Relaxed structures: I-42d CuAlS2(110) on Fd-3m Si(110)

1 cell of CuAlS2(110) on 2 of Si(110), with [1-1-1] along [1-1-2]; the film is strained by +4.0% and +2.9% in the plane and −2.7% along its normal. The learned potential PET-MAD placed the film on the substrate, for up to three pairs of terminations. DFT then relaxed up to 6 Å on each side of the interface, with the rest of the substrate held and the rest of the film rigid, and the same atoms of each slab alone.

The interface (10 Al, 10 Cu, 4 H, 20 S and 48 Si atoms), relaxed in r2SCAN+rVV10:
92
Lattice="3.8403 5.431 0 -3.8403 5.431 0 0 0 56" pbc="T T F"
H 0.008 2.223 7.604
H -1.909 4.58 7.604
H 1.932 4.58 7.604
H 0.008 7.654 7.604
Si 0.008 1.355 8.821
Si -1.913 5.451 8.82
Si 1.927 5.451 8.82
Si 0.008 6.786 8.821
Si 0.006 2.723 10.721
Si -1.913 4.077 10.719
Si 1.927 4.077 10.719
Si 0.006 8.154 10.721
Si 0.004 1.359 12.633
Si -1.918 5.435 12.634
Si 1.922 5.435 12.634
Si 0.004 6.79 12.633
Si 0 2.716 14.548
Si -1.92 4.073 14.548
Si 1.92 4.073 14.548
Si 0 8.146 14.548
Si 0 1.358 16.468
Si -1.92 5.431 16.468
Si 1.92 5.431 16.468
Si 0 6.789 16.468
Si 0 2.716 18.388
Si -1.92 4.073 18.388
Si 1.92 4.073 18.388
Si 0 8.146 18.388
Si 0 1.358 20.308
Si -1.92 5.431 20.308
Si 1.92 5.431 20.308
Si 0 6.789 20.308
Si 0 2.716 22.228
Si -1.92 4.073 22.228
Si 1.92 4.073 22.228
Si 0 8.146 22.228
Si 0 1.358 24.148
Si -1.92 5.431 24.148
Si 1.92 5.431 24.148
Si 0 6.789 24.148
Si -0.006 2.712 26.079
Si -1.921 4.074 26.058
Si 1.917 4.065 26.054
Si 0.002 8.145 26.084
Si 0.009 1.344 28.006
Si -1.927 5.4 27.985
Si 1.919 5.43 27.958
Si -0.017 6.77 28.015
Si 0.051 8.273 29.841
Si -0.059 2.797 29.862
Si 1.9 4.112 29.898
Si -1.907 4.225 30.004
Cu -1.978 5.668 31.741
Al 1.988 5.694 31.747
S -0.013 1.654 31.799
S 0.012 7.06 31.82
Cu 0.018 3.088 33.599
S 1.964 4.4 33.638
Al 0.012 8.546 33.629
S -1.934 4.39 33.689
S -0.016 7.104 35.398
S 0.055 1.685 35.465
Al -1.909 5.795 35.46
Cu 1.95 5.818 35.468
Al 0.019 3.07 37.273
S -1.863 4.391 37.251
S 1.906 4.379 37.294
Cu 0.024 8.517 37.267
S -0.014 1.664 39.064
Cu -1.898 5.804 39.092
Al 1.94 5.785 39.085
S 0.057 7.107 39.108
Cu 0.024 3.086 40.899
S -1.934 4.379 40.926
S 1.977 4.391 40.883
Al 0.019 8.501 40.905
S 0.057 1.676 42.739
Al -1.901 5.785 42.717
Cu 1.942 5.804 42.724
S -0.014 7.095 42.696
S -1.861 4.347 44.493
S 1.914 4.389 44.534
Al 0.044 3.05 44.552
Cu 0.01 8.508 44.645
S -0.001 1.613 46.318
Al 1.905 5.798 46.358
S -0.032 7.006 46.406
Cu -2.046 5.499 46.494
Al 0.158 8.946 47.518
Cu -0.023 3.454 47.627
S 2.016 4.397 48.103
S -1.903 4.335 48.429

The strained slab of I-42d CuAlS2(110) alone (10 Al, 10 Cu and 20 S atoms), relaxed in r2SCAN+rVV10:
40
Lattice="3.8403 5.431 0 -3.8403 5.431 0 0 0 30.24" pbc="T T F"
S 0.014 1.636 6.674
S 0.082 7.107 6.985
Cu -1.956 6.149 7.453
Al 2.069 6.218 7.56
Cu -0.115 2.811 8.609
S 1.891 4.289 8.702
Al -0.017 8.496 8.742
S -1.932 4.326 8.794
Cu 1.916 5.764 10.495
S 0.055 1.633 10.616
Al -1.888 5.759 10.567
S -0.02 7.1 10.571
Al 0.014 3.063 12.397
S -1.868 4.384 12.375
S 1.901 4.372 12.418
Cu 0.019 8.509 12.391
S -0.019 1.656 14.188
Cu -1.903 5.796 14.216
Al 1.935 5.778 14.209
S 0.052 7.099 14.231
Cu 0.019 3.078 16.023
S -1.939 4.372 16.05
S 1.972 4.384 16.007
Al 0.014 8.494 16.029
Al -1.906 5.778 17.841
Cu 1.938 5.796 17.848
S -0.019 7.087 17.82
S 0.052 1.668 17.863
S -1.866 4.34 19.616
Al 0.039 3.043 19.676
S 1.909 4.382 19.657
Cu 0.005 8.501 19.768
S -0.007 1.606 21.442
Al 1.9 5.791 21.481
S -0.037 6.998 21.529
Cu -2.051 5.492 21.618
Al 0.153 8.939 22.642
Cu -0.028 3.447 22.75
S 2.011 4.39 23.227
S -1.908 4.327 23.553
